Relaxed structures: Fm-3m LiBr(100) on Im-3 IrP3(110)

6 cells of LiBr(100) on 2 of IrP3(110), with [011] along [001]; the film is strained by +4.2% and −1.8% in the plane and −0.6% along its normal. The learned potential PET-MAD placed the film on the substrate, for up to three pairs of terminations. DFT then relaxed up to 6 Å on each side of the interface, with the rest of the substrate held and the rest of the film rigid, and the same atoms of each slab alone.

The interface (42 Br, 32 Ir, 42 Li and 96 P atoms), relaxed in r2SCAN+rVV10:
212
Lattice="4.63 6.5479 0 -9.2601 6.5479 0 0 0 53.76" pbc="T T F"
Ir -5.734 6.607 6.596
Ir 1.211 6.607 6.596
P -6.832 8.446 7.135
P 0.113 8.446 7.135
P -2.92 3.401 7.209
P -5.235 9.949 7.209
P -6.838 4.897 7.527
P 0.107 4.897 7.527
P -1.164 2.177 8.404
P -4.564 6.794 8.412
P 2.382 6.794 8.412
P -3.479 8.725 8.404
Ir 1.155 1.664 9.122
P -8.208 5.834 9.065
P -1.263 5.834 9.065
Ir -1.16 8.212 9.122
P -5.569 3.976 9.201
P 1.376 3.976 9.201
Ir -3.417 4.891 9.162
Ir -5.732 11.438 9.162
P -6.005 7.76 10.019
P 0.941 7.76 10.019
P -2.391 3.036 10.071
P -4.706 9.584 10.071
P -6.896 4.879 10.759
P 0.049 4.879 10.759
P 0.033 1.418 11.188
P -3.629 6.042 11.19
P 3.316 6.042 11.19
P -2.282 7.966 11.188
Ir -1.157 3.274 11.999
Ir -5.788 6.548 11.999
Ir 1.157 6.548 11.999
Ir -3.473 9.822 11.999
P -2.346 5.139 12.788
P -7.942 7.047 12.788
P -0.997 7.047 12.788
P -4.661 11.686 12.788
P -2.346 1.659 13.22
P -4.661 8.207 13.22
P 0.031 3.523 14.008
P -5.627 5.344 14.008
P 1.318 5.344 14.008
P -2.284 10.071 14.008
Ir 1.157 1.637 14.835
P -3.633 2.569 14.797
Ir -3.473 4.911 14.835
Ir 3.473 4.911 14.835
Ir -1.157 8.185 14.835
P -5.948 9.117 14.797
P -0.997 0.705 14.872
P -3.312 7.253 14.872
P -1.318 4.478 15.661
P -6.976 6.298 15.661
P -0.031 6.298 15.661
P -3.633 11.025 15.661
P -2.284 1.615 16.45
P -4.599 8.163 16.45
P 0.997 2.775 16.881
P -4.599 4.683 16.881
P 2.346 4.683 16.881
P -1.318 9.323 16.881
Ir -1.157 3.274 17.67
Ir -5.788 6.548 17.67
Ir 1.157 6.548 17.67
Ir -3.473 9.822 17.67
P -3.312 3.773 18.458
P -6.976 8.412 18.458
P -0.031 8.412 18.458
P -5.627 10.321 18.458
P -6.976 4.933 18.891
P -0.031 4.933 18.891
P -0.997 2.07 19.679
P -4.599 6.797 19.679
P 2.346 6.797 19.679
P -3.312 8.618 19.679
Ir 1.157 1.637 20.505
P -5.627 3.979 20.543
P 1.318 3.979 20.543
Ir -3.473 4.911 20.505
Ir 3.473 4.911 20.505
P -8.264 5.843 20.468
P -1.318 5.843 20.468
Ir -1.157 8.185 20.505
P -2.346 3.025 21.332
P -5.949 7.751 21.332
P 0.997 7.751 21.332
P -4.661 9.572 21.332
P -6.914 4.889 22.12
P 0.031 4.889 22.12
P 0.031 1.409 22.552
P -3.633 6.049 22.552
P 3.312 6.049 22.552
P -2.284 7.957 22.552
Ir -1.157 3.261 23.339
Ir -5.798 6.543 23.333
Ir 1.156 6.541 23.32
Ir -3.479 9.812 23.352
P -2.344 5.139 24.133
P -1.002 7.04 24.149
P -7.945 7.045 24.177
P -4.663 11.69 24.165
P -4.7 8.222 24.566
P 2.265 8.209 24.567
P 1.336 5.285 25.245
P 0.037 3.45 25.33
P -5.632 5.285 25.272
P -2.297 9.997 25.362
P -3.656 2.594 26.143
P -5.989 9.171 26.14
Ir -3.526 4.936 26.166
Ir 3.418 4.954 26.207
Ir -1.15 8.173 26.229
P -1.05 0.763 26.284
Ir 1.135 1.655 26.252
P -3.384 7.291 26.263
P -1.337 4.479 26.911
P 0.117 6.149 26.914
P -6.798 6.121 27.011
P -3.655 10.987 27.044
P -2.38 1.719 27.816
P -4.759 8.247 27.781
P -5.002 4.909 28.093
P 1.816 4.997 28.074
P 0.798 2.953 28.259
P -1.295 9.376 28.283
Ir -1.356 3.456 28.85
Ir -3.464 9.727 28.872
Li 1.958 6.273 30.258
Li -3.935 5.408 30.442
Br -0.697 5.645 30.507
Li -1.056 8.662 30.802
Br -3.027 2.935 30.887
Br -0.107 0.493 30.986
Br -3.697 8.053 30.993
Br -6.468 4.854 31.114
Li -6.702 7.538 31.09
Li 0.095 3.128 31.208
Br 2.574 3.64 31.211
Li -4.347 11.116 31.397
Br -1.09 8.609 33.608
Li -0.099 0.453 33.714
Li -3.066 2.661 33.727
Br -0.376 3.208 33.729
Br -3.461 5.393 33.7
Li -0.782 5.903 33.73
Br 1.898 6.473 33.697
Br -6.565 7.52 33.744
Li 2.356 3.781 33.8
Li -6.146 4.817 33.763
Li -3.836 8.049 33.756
Br -4.219 10.799 33.869
Br 0.01 0.455 36.432
Br -3.077 2.638 36.432
Li -0.376 3.183 36.432
Br 2.325 3.729 36.432
Br -6.163 4.82 36.432
Li -3.463 5.366 36.432
Br -0.762 5.912 36.432
Li 1.939 6.457 36.432
Li -6.549 7.549 36.432
Br -3.848 8.094 36.432
Li -1.148 8.64 36.432
Li -4.234 10.823 36.432
Li 0.01 0.455 39.135
Li -3.077 2.638 39.135
Br -0.376 3.183 39.135
Li 2.325 3.729 39.135
Li -6.163 4.82 39.135
Br -3.463 5.366 39.135
Li -0.762 5.912 39.135
Br 1.939 6.457 39.135
Br -6.549 7.549 39.135
Li -3.848 8.094 39.135
Br -1.148 8.64 39.135
Br -4.234 10.823 39.135
Br 0.01 0.455 41.839
Br -3.077 2.638 41.839
Li -0.376 3.183 41.839
Br 2.325 3.729 41.839
Br -6.163 4.82 41.839
Li -3.463 5.366 41.839
Br -0.762 5.912 41.839
Li 1.939 6.457 41.839
Li -6.549 7.549 41.839
Br -3.848 8.094 41.839
Li -1.148 8.64 41.839
Li -4.234 10.823 41.839
Br -0.376 3.183 44.5
Br -3.463 5.366 44.5
Br 1.939 6.457 44.5
Br -6.549 7.549 44.5
Br -1.148 8.64 44.5
Br -4.234 10.823 44.5
Li 0.024 0.467 44.58
Li -3.062 2.65 44.58
Li 2.339 3.741 44.58
Li -6.149 4.832 44.58
Li -0.747 5.924 44.58
Li -3.834 8.106 44.58
Li -0.373 3.189 47.05
Li -3.459 5.371 47.05
Li 1.942 6.463 47.05
Li -6.546 7.554 47.05
Li -1.145 8.645 47.05
Li -4.231 10.828 47.05
Br 0.011 0.456 47.275
Br -3.075 2.638 47.275
Br 2.326 3.73 47.275
Br -6.162 4.821 47.275
Br -0.76 5.912 47.275
Br -3.847 8.095 47.275

The strained slab of Fm-3m LiBr(100) alone (42 Br and 42 Li atoms), relaxed in r2SCAN+rVV10:
84
Lattice="4.63 6.5479 0 -9.2601 6.5479 0 0 0 30.24" pbc="T T F"
Br -0.084 0.351 6.981
Br -3.171 2.534 6.981
Br 2.231 3.625 6.981
Br -6.258 4.716 6.981
Br -0.856 5.808 6.981
Br -3.943 7.99 6.981
Li -0.47 3.081 7.206
Li -3.557 5.263 7.206
Li 1.845 6.355 7.206
Li -6.644 7.446 7.206
Li -1.242 8.537 7.206
Li -4.328 10.72 7.206
Li -0.084 0.353 9.676
Li -3.17 2.536 9.676
Li 2.231 3.627 9.676
Li -6.257 4.719 9.676
Li -0.855 5.81 9.676
Li -3.942 7.993 9.676
Br -0.47 3.079 9.756
Br -3.557 5.262 9.756
Br 1.845 6.353 9.756
Br -6.643 7.445 9.756
Br -1.241 8.536 9.756
Br -4.328 10.719 9.756
Br -0.085 0.35 12.416
Br -3.172 2.533 12.416
Li -0.471 3.078 12.416
Br 2.23 3.624 12.416
Br -6.258 4.715 12.416
Li -3.558 5.261 12.416
Br -0.857 5.807 12.416
Li 1.844 6.352 12.416
Li -6.644 7.444 12.416
Br -3.943 7.989 12.416
Li -1.243 8.535 12.416
Li -4.329 10.717 12.416
Li -0.085 0.35 15.12
Li -3.172 2.533 15.12
Br -0.471 3.078 15.12
Li 2.23 3.624 15.12
Li -6.258 4.715 15.12
Br -3.558 5.261 15.12
Li -0.857 5.807 15.12
Br 1.844 6.352 15.12
Br -6.644 7.444 15.12
Li -3.943 7.989 15.12
Br -1.243 8.535 15.12
Br -4.329 10.717 15.12
Br -0.085 0.35 17.823
Br -3.172 2.533 17.823
Li -0.471 3.078 17.823
Br 2.23 3.624 17.823
Br -6.258 4.715 17.823
Li -3.558 5.261 17.823
Br -0.857 5.807 17.823
Li 1.844 6.352 17.823
Li -6.644 7.444 17.823
Br -3.943 7.989 17.823
Li -1.243 8.535 17.823
Li -4.329 10.717 17.823
Br -0.471 3.078 20.484
Br -3.558 5.261 20.484
Br 1.844 6.352 20.484
Br -6.644 7.444 20.484
Br -1.243 8.535 20.484
Br -4.329 10.717 20.484
Li -0.071 0.362 20.564
Li -3.157 2.544 20.564
Li 2.244 3.636 20.564
Li -6.244 4.727 20.564
Li -0.842 5.818 20.564
Li -3.929 8.001 20.564
Li -0.468 3.084 23.034
Li -3.555 5.266 23.034
Li 1.847 6.357 23.034
Li -6.641 7.449 23.034
Li -1.239 8.54 23.034
Li -4.326 10.723 23.034
Br -0.084 0.35 23.26
Br -3.17 2.533 23.26
Br 2.231 3.624 23.26
Br -6.257 4.716 23.26
Br -0.855 5.807 23.26
Br -3.942 7.99 23.26
